Relaxed structures: Fm-3m SrO(100) on Pnma Cd2GeAs4(101)

8 cells of SrO(100) on 1 of Cd2GeAs4(101), with [011] along [010]; the film is strained by +1.8% and +0.5% in the plane and −0.4% along its normal. The learned potential PET-MAD placed the film on the substrate, for up to three pairs of terminations. DFT then relaxed up to 6 Å on each side of the interface, with the rest of the substrate held and the rest of the film rigid, and the same atoms of each slab alone.

The interface (64 As, 32 Cd, 16 Ge, 56 O and 56 Sr atoms), relaxed in r2SCAN+rVV10:
224
Lattice="7.4164 0 0 0 14.6401 0 0 0 56" pbc="T T F"
As 5.584 0.973 6.909
As 5.611 8.115 7.324
Cd 4.016 6.197 7.804
Cd 0.06 6.443 7.942
Cd 7.117 13.868 8.145
As 3.755 11.25 8.201
As 7.338 11.234 8.198
Cd 4.023 13.883 8.154
As 1.854 2.468 8.588
Ge 5.592 2.489 8.773
As 0.061 4.057 9.002
As 3.683 3.998 9.056
As 1.836 8.274 9.545
Ge 1.838 10.812 9.64
Ge 5.55 8.573 9.746
As 5.546 11.049 9.879
As 7.361 0.027 10.687
As 3.82 0.053 10.695
Ge 1.873 1.486 10.86
As 5.606 1.663 11.095
As 0.029 7.732 11.113
As 3.653 7.721 11.093
Cd 0.146 5.027 11.504
Cd 3.541 5.044 11.532
As 1.855 11.331 12.049
As 1.854 3.148 12.591
Cd 3.898 13.016 12.686
Cd 7.226 13.016 12.686
Cd 0.19 9.479 13.163
Cd 3.518 9.479 13.163
As 5.562 4.707 13.258
As 5.562 11.135 13.765
Cd 3.898 2.817 14.322
Cd 7.226 2.817 14.322
As 3.806 0.17 14.685
As 7.318 0.17 14.685
As 1.854 6.157 14.864
Ge 5.562 6.344 15.048
As 0.098 7.811 15.251
As 3.61 7.811 15.251
As 1.854 11.771 15.833
Ge 1.854 14.232 16.049
Ge 5.562 11.834 16.087
As 5.562 14.295 16.304
As 3.806 3.615 16.886
As 7.318 3.615 16.886
Ge 1.854 5.083 17.089
As 5.562 5.269 17.273
As 0.098 11.256 17.451
As 3.61 11.256 17.451
Cd 0.19 8.609 17.815
Cd 3.518 8.609 17.815
As 1.854 0.291 18.371
As 1.854 6.719 18.878
Cd 3.898 1.947 18.974
Cd 7.226 1.947 18.974
As 5.562 8.278 19.545
Cd 0.19 13.05 19.45
Cd 3.518 13.05 19.45
As 5.562 0.066 20.052
Cd 3.898 6.388 20.609
Cd 7.226 6.388 20.609
As 3.806 3.741 20.972
As 7.318 3.741 20.972
As 1.854 9.728 21.151
Ge 5.562 9.914 21.335
As 0.098 11.382 21.538
As 3.61 11.382 21.538
As 1.854 0.702 22.12
Ge 1.854 3.163 22.337
Ge 5.562 0.764 22.374
As 5.562 3.226 22.591
As 3.806 7.186 23.173
As 7.318 7.186 23.173
Ge 1.854 8.653 23.376
As 5.562 8.84 23.56
As 0.098 0.187 23.738
As 3.61 0.187 23.738
Cd 0.19 12.18 24.102
Cd 3.518 12.18 24.102
As 1.854 3.862 24.659
As 1.854 10.29 25.165
Cd 3.898 5.518 25.26
Cd 7.226 5.518 25.26
Cd 0.19 1.981 25.737
Cd 3.518 1.981 25.737
As 5.562 11.849 25.832
As 5.562 3.653 26.418
Cd 3.914 9.914 26.909
Cd 7.21 9.913 26.908
As 1.854 13.317 27.183
As 3.821 7.266 27.306
As 7.303 7.265 27.307
Ge 5.563 13.517 27.556
As 0.115 0.295 27.7
As 3.594 0.295 27.702
As 1.853 4.102 28.633
Ge 1.854 6.63 28.623
Ge 5.561 4.276 28.798
As 5.561 6.77 28.954
Ge 1.853 12.325 29.43
As 3.83 10.869 29.474
As 7.294 10.867 29.474
As 5.562 12.554 29.843
Cd 0.297 1.171 30.222
Cd 3.406 1.168 30.224
As 0.039 3.785 30.294
As 3.665 3.783 30.293
As 1.858 7.135 30.945
As 1.847 13.922 31.178
Cd 3.479 9.147 31.422
Cd 0.249 9.153 31.424
Sr 1.871 3.963 33.642
O 3.753 9.425 33.574
O 7.404 9.428 33.578
Sr 5.58 3.899 33.709
Sr 5.578 11.378 33.729
Sr 1.87 11.514 33.725
Sr 5.582 0.278 33.782
Sr 5.58 7.423 33.786
Sr 1.875 0.402 33.906
O 0.011 2.119 33.898
O 3.735 2.119 33.898
Sr 1.871 7.444 33.903
O 3.746 5.768 33.965
O 7.414 5.768 33.966
O 3.783 13.066 33.978
O 7.373 13.063 33.98
O 5.58 0.289 36.337
Sr 0.009 2.142 36.342
Sr 3.735 2.142 36.342
O 5.58 3.944 36.342
O 1.872 3.954 36.329
O 1.872 7.649 36.34
O 5.58 7.648 36.271
Sr 0.013 9.449 36.297
Sr 3.729 9.448 36.297
O 1.872 11.233 36.259
O 5.579 11.208 36.29
O 1.872 0.283 36.374
Sr 0.011 5.722 36.367
Sr 3.732 5.722 36.366
Sr 0.005 13.115 36.368
Sr 3.739 13.115 36.367
Sr 1.872 0.287 38.897
Sr 5.58 0.287 38.897
O 0.018 2.117 38.897
O 3.726 2.117 38.897
Sr 1.872 3.947 38.897
Sr 5.58 3.947 38.897
O 0.018 5.777 38.897
O 3.726 5.777 38.897
Sr 1.872 7.607 38.897
Sr 5.58 7.607 38.897
O 0.018 9.437 38.897
O 3.726 9.437 38.897
Sr 1.872 11.267 38.897
Sr 5.58 11.267 38.897
O 0.018 13.097 38.897
O 3.726 13.097 38.897
O 1.872 0.287 41.462
O 5.58 0.287 41.462
Sr 0.018 2.117 41.462
Sr 3.726 2.117 41.462
O 1.872 3.947 41.462
O 5.58 3.947 41.462
Sr 0.018 5.777 41.462
Sr 3.726 5.777 41.462
O 1.872 7.607 41.462
O 5.58 7.607 41.462
Sr 0.018 9.437 41.462
Sr 3.726 9.437 41.462
O 1.872 11.267 41.462
O 5.58 11.267 41.462
Sr 0.018 13.097 41.462
Sr 3.726 13.097 41.462
Sr 1.872 0.287 44.026
Sr 5.58 0.287 44.026
O 0.018 2.117 44.026
O 3.726 2.117 44.026
Sr 1.872 3.947 44.026
Sr 5.58 3.947 44.026
O 0.018 5.777 44.026
O 3.726 5.777 44.026
Sr 1.872 7.607 44.026
Sr 5.58 7.607 44.026
O 0.018 9.437 44.026
O 3.726 9.437 44.026
Sr 1.872 11.267 44.026
Sr 5.58 11.267 44.026
O 0.018 13.097 44.026
O 3.726 13.097 44.026
O 1.869 0.287 46.593
O 5.577 0.287 46.593
Sr 0.018 2.119 46.592
Sr 3.727 2.119 46.592
O 1.869 3.947 46.593
O 5.577 3.947 46.593
Sr 0.018 5.779 46.592
Sr 3.727 5.779 46.592
O 1.869 7.608 46.593
O 5.577 7.608 46.593
Sr 0.018 9.439 46.592
Sr 3.727 9.439 46.592
O 1.869 11.268 46.593
O 5.577 11.268 46.593
Sr 0.018 13.099 46.592
Sr 3.727 13.099 46.592
Sr 1.871 0.287 49.123
Sr 5.579 0.287 49.123
O 0.016 2.111 49.058
O 3.724 2.111 49.058
Sr 1.871 3.947 49.123
Sr 5.579 3.947 49.123
O 0.016 5.771 49.058
O 3.724 5.771 49.058
Sr 1.871 7.607 49.123
Sr 5.579 7.607 49.123
O 0.016 9.431 49.058
O 3.724 9.431 49.058
Sr 1.871 11.267 49.123
Sr 5.579 11.267 49.123
O 0.016 13.091 49.058
O 3.724 13.091 49.058

The strained slab of Fm-3m SrO(100) alone (56 O and 56 Sr atoms), relaxed in r2SCAN+rVV10:
112
Lattice="7.4164 0 0 0 14.6401 0 0 0 28.8" pbc="T T F"
Sr 1.873 0.292 6.752
Sr 5.581 0.292 6.752
O 0.018 2.119 6.808
O 3.727 2.119 6.808
Sr 1.873 3.952 6.752
Sr 5.581 3.952 6.752
O 0.018 5.779 6.808
O 3.727 5.779 6.808
Sr 1.873 7.612 6.752
Sr 5.581 7.612 6.752
O 0.018 9.439 6.808
O 3.727 9.439 6.808
Sr 1.873 11.272 6.752
Sr 5.581 11.272 6.752
O 0.018 13.099 6.808
O 3.727 13.099 6.808
O 1.873 0.291 9.255
O 5.581 0.291 9.255
Sr 0.019 2.121 9.281
Sr 3.727 2.121 9.281
O 1.873 3.951 9.255
O 5.581 3.951 9.255
Sr 0.019 5.781 9.281
Sr 3.727 5.781 9.281
O 1.873 7.612 9.255
O 5.581 7.612 9.255
Sr 0.019 9.441 9.281
Sr 3.727 9.441 9.281
O 1.873 11.272 9.255
O 5.581 11.272 9.255
Sr 0.019 13.101 9.281
Sr 3.727 13.101 9.281
Sr 1.874 0.291 11.836
Sr 5.582 0.291 11.836
O 0.019 2.121 11.836
O 3.728 2.121 11.836
Sr 1.874 3.951 11.836
Sr 5.582 3.951 11.836
O 0.019 5.781 11.836
O 3.728 5.781 11.836
Sr 1.874 7.612 11.836
Sr 5.582 7.612 11.836
O 0.019 9.441 11.836
O 3.728 9.441 11.836
Sr 1.874 11.271 11.836
Sr 5.582 11.271 11.836
O 0.019 13.101 11.836
O 3.728 13.101 11.836
O 1.874 0.291 14.4
O 5.582 0.291 14.4
Sr 0.019 2.121 14.4
Sr 3.728 2.121 14.4
O 1.874 3.951 14.4
O 5.582 3.951 14.4
Sr 0.019 5.781 14.4
Sr 3.728 5.781 14.4
O 1.874 7.612 14.4
O 5.582 7.612 14.4
Sr 0.019 9.441 14.4
Sr 3.728 9.441 14.4
O 1.874 11.271 14.4
O 5.582 11.271 14.4
Sr 0.019 13.101 14.4
Sr 3.728 13.101 14.4
Sr 1.874 0.291 16.965
Sr 5.582 0.291 16.965
O 0.019 2.121 16.965
O 3.728 2.121 16.965
Sr 1.874 3.951 16.965
Sr 5.582 3.951 16.965
O 0.019 5.781 16.965
O 3.728 5.781 16.965
Sr 1.874 7.612 16.965
Sr 5.582 7.612 16.965
O 0.019 9.441 16.965
O 3.728 9.441 16.965
Sr 1.874 11.271 16.965
Sr 5.582 11.271 16.965
O 0.019 13.101 16.965
O 3.728 13.101 16.965
O 1.871 0.292 19.532
O 5.579 0.292 19.532
Sr 0.02 2.124 19.53
Sr 3.728 2.124 19.53
O 1.871 3.952 19.532
O 5.579 3.952 19.532
Sr 0.02 5.784 19.53
Sr 3.728 5.784 19.53
O 1.871 7.612 19.532
O 5.579 7.612 19.532
Sr 0.02 9.444 19.53
Sr 3.728 9.444 19.53
O 1.871 11.272 19.532
O 5.579 11.272 19.532
Sr 0.02 13.104 19.53
Sr 3.728 13.104 19.53
O 0.018 2.116 21.997
O 3.726 2.116 21.997
O 0.018 5.776 21.997
O 3.726 5.776 21.997
O 0.018 9.436 21.997
O 3.726 9.436 21.997
O 0.018 13.096 21.997
O 3.726 13.096 21.997
Sr 1.873 0.292 22.061
Sr 5.581 0.292 22.061
Sr 1.873 3.952 22.061
Sr 5.581 3.952 22.061
Sr 1.873 7.612 22.061
Sr 5.581 7.612 22.061
Sr 1.873 11.272 22.061
Sr 5.581 11.272 22.061
